Relaxed point defects in Hg3BeSe4 (I-42m)

Each is one defect in a periodic cell, named by the atoms that it adds and removes. Nearby atoms may have rearranged, and its site needn't be the most stable one. Unless it was free, the lattice is the bulk crystal's, which may come from another functional.

Be in place of one Se atom (Be7Hg18Se23, charge -2), loosely relaxed in r2SCAN:
48
Lattice="2.962 -8.8859 -5.8699 2.962 8.8859 -5.8699 8.8859 -2.962 5.8699" pbc="T T T"
Hg 5.877 0.014 -11.56
Hg 5.953 -2.746 -8.887
Hg 8.543 0.463 -8.672
Hg 5.829 2.007 -7.446
Se 4.788 4.571 -7.252
Se 7.186 -4.53 -7.248
Se 4.398 -1.317 -7.215
Se 10.754 -1.201 -7.226
Be 7.623 0.734 -6.623
Hg 9.026 -2.897 -6.334
Be 5.989 -5.835 -5.86
Be 5.449 0.116 -5.882
Hg 3.024 -3.118 -5.792
Be 5.906 5.91 -5.842
Be 12.029 -0.121 -5.744
Se 7.291 -0.822 -5.113
Se 7.274 -7.232 -4.676
Se 10.487 -4.592 -4.684
Se 10.755 1.252 -4.576
Se 7.268 4.706 -4.589
Se 4.698 7.268 -4.632
Se 4.539 -4.849 -4.488
Se 4.359 1.386 -4.464
Se 13.387 -1.192 -4.359
Hg 11.775 -2.874 -3.147
Hg 8.887 0.125 -3.107
Hg 5.935 3.058 -3.066
Hg 8.876 -5.948 -3.001
Hg 2.777 -0.045 -2.858
Hg 11.886 2.875 -2.898
Hg 5.653 -3.445 -2.69
Se 10.164 -1.573 -1.406
Se 7.584 1.718 -1.393
Se 10.201 -7.614 -1.316
Se 7.706 -4.238 -1.3
Se 4.271 -1.665 -1.319
Se 1.661 1.72 -1.261
Se 10.25 4.272 -1.324
Hg 5.816 -6.184 -0.367
Hg 5.986 0.003 -0.074
Hg 11.757 0.195 -0.125
Be 8.891 3.02 -0.053
Be 8.968 -2.879 -0.034
Se 10.185 -4.288 1.263
Se 7.645 -1.637 1.26
Se 10.145 1.757 1.306
Hg 5.953 -2.954 2.915
Hg 8.921 0.01 2.932

Be in place of one Se atom (Be7Hg18Se23, charge -1, atomic moments summing to 0.7 μB), relaxed in r2SCAN:
48
Lattice="2.962 -8.8859 -5.8699 2.962 8.8859 -5.8699 8.8859 -2.962 5.8699" pbc="T T T"
Hg 5.916 0.019 -11.558
Hg 5.922 -2.74 -8.898
Hg 5.818 1.99 -7.549
Se 7.157 -4.544 -7.264
Se 10.723 -1.243 -7.257
Se 4.375 -1.317 -7.22
Se 4.762 4.592 -7.207
Be 7.591 0.756 -6.602
Hg 8.993 -2.936 -6.336
Be 5.969 -5.837 -5.851
Be 5.427 0.103 -5.891
Hg 3.017 -3.125 -5.788
Be 11.989 -0.099 -5.77
Be 5.915 5.924 -5.796
Se 7.288 -0.792 -5.13
Se 7.305 -7.205 -4.678
Se 10.494 -4.567 -4.692
Se 7.298 4.579 -4.673
Se 10.704 1.261 -4.573
Se 4.514 -4.865 -4.482
Se 4.347 1.388 -4.491
Se 4.771 7.341 -4.482
Se 13.354 -1.184 -4.376
Hg 11.762 -2.857 -3.134
Hg 8.866 0.123 -3.056
Hg 5.906 3.036 -3.057
Hg 8.95 -5.938 -3.012
Hg 8.888 5.847 -3.002
Hg 2.78 -0.046 -2.87
Hg 11.892 2.896 -2.9
Hg 5.84 -8.331 -2.726
Hg 5.6 -3.412 -2.708
Se 7.698 -4.222 -1.355
Se 10.14 -1.58 -1.393
Se 7.57 1.734 -1.375
Se 10.184 -7.613 -1.314
Se 4.253 -1.654 -1.296
Se 1.663 1.706 -1.254
Se 10.264 4.289 -1.298
Hg 5.986 -6.204 -0.472
Hg 6.009 -0.024 -0.083
Hg 11.73 0.193 -0.119
Be 8.943 -2.893 -0.013
Be 8.895 3.03 -0.037
Se 10.18 -4.295 1.258
Se 7.631 -1.65 1.284
Se 10.129 1.755 1.321
Hg 8.915 -0.004 2.947

One Hg vacancy (Be12Hg35Se48, charge -2), relaxed in r2SCAN:
95
Lattice="-8.8859 -8.8859 -5.8699 8.8859 -8.8859 -5.8699 5.9239 -5.9239 11.7398" pbc="T T T"
Hg -0.119 -14.932 -8.966
Se 1.28 -16.48 -7.236
Se -1.252 -13.186 -7.211
Se 4.616 -13.138 -7.212
Hg 2.947 -14.818 -5.961
Hg -2.962 -14.797 -5.879
Be 0.001 -11.866 -5.884
Be 5.915 -11.854 -5.921
Be -5.912 -11.851 -5.826
Hg -3.029 -8.88 -5.842
Hg 3.04 -8.887 -5.842
Se -7.297 -10.462 -4.815
Se 1.287 -19.057 -4.586
Se 4.621 -16.451 -4.579
Se 1.299 -13.156 -4.572
Se -1.302 -10.559 -4.577
Se 1.303 -7.226 -4.576
Se -4.603 -13.153 -4.542
Se 7.202 -13.13 -4.531
Se 4.64 -10.57 -4.538
Se -4.629 -7.193 -4.54
Hg 9.041 -11.717 -3.072
Hg -6.046 -9.009 -3.077
Hg 6.055 -8.725 -3.088
Hg -0.022 -8.871 -2.954
Hg 2.957 -17.75 -2.949
Hg -0.011 -14.801 -2.933
Hg 5.94 -14.812 -2.911
Hg -2.966 -11.812 -2.902
Hg 2.953 -11.832 -2.937
Hg 2.963 -5.951 -2.906
Hg -2.923 -5.932 -2.94
Se 7.595 -10.165 -1.373
Se 4.232 -19.427 -1.327
Se 1.643 -16.109 -1.289
Se 7.596 -16.124 -1.29
Se -1.664 -13.503 -1.29
Se 4.235 -13.516 -1.297
Se -4.302 -10.151 -1.324
Se 1.641 -10.185 -1.296
Se -1.646 -7.586 -1.279
Se 4.301 -7.631 -1.33
Se 1.687 -4.252 -1.319
Hg 5.953 -11.82 -0.07
Hg 5.932 -17.848 0.021
Be -2.961 -14.808 0.018
Be 2.941 -14.82 0.009
Be 8.89 -14.794 -0.013
Be -2.98 -8.888 -0.007
Be 2.971 -8.894 -0.014
Be 8.879 -8.885 -0.048
Hg 0.005 -5.841 0.031
Hg -0.014 -17.747 0.139
Hg -5.889 -11.877 0.05
Hg -0.002 -11.841 0.085
Se 4.35 -22.106 1.04
Se 7.624 -19.435 1.329
Se 4.282 -16.103 1.295
Se 10.225 -16.044 1.32
Se 7.571 -13.506 1.293
Se -1.718 -10.206 1.343
Se 4.269 -10.189 1.301
Se 1.675 -7.583 1.294
Se 7.593 -7.596 1.296
Se -1.677 -16.076 1.373
Se 1.633 -13.552 1.355
Se -4.246 -13.524 1.355
Hg 3.006 -17.761 2.946
Hg 8.889 -17.705 2.901
Hg 2.954 -11.853 2.923
Hg 8.871 -11.834 2.924
Hg -0.008 -8.886 2.9
Hg 5.927 -8.879 2.948
Hg 5.92 -14.794 2.96
Hg 2.939 -5.904 2.955
Hg 11.973 -14.931 3.087
Hg -0.11 -14.686 3.118
Hg -2.851 -11.973 3.09
Se 10.544 -13.12 4.537
Se 1.273 -4.583 4.545
Se 1.311 -16.498 4.553
Se 7.227 -16.458 4.582
Se 4.613 -13.135 4.583
Se 1.314 -10.523 4.55
Se 7.229 -10.529 4.582
Se 4.624 -7.214 4.572
Se -1.389 -13.222 4.816
Be 0.006 -11.842 5.815
Be 5.929 -11.834 5.865
Be 11.836 -11.843 5.893
Hg 2.964 -8.895 5.919
Se 4.674 -10.52 7.212
Se 10.551 -10.55 7.205
Hg 5.805 -8.756 8.951
Se 4.342 -7.505 10.681
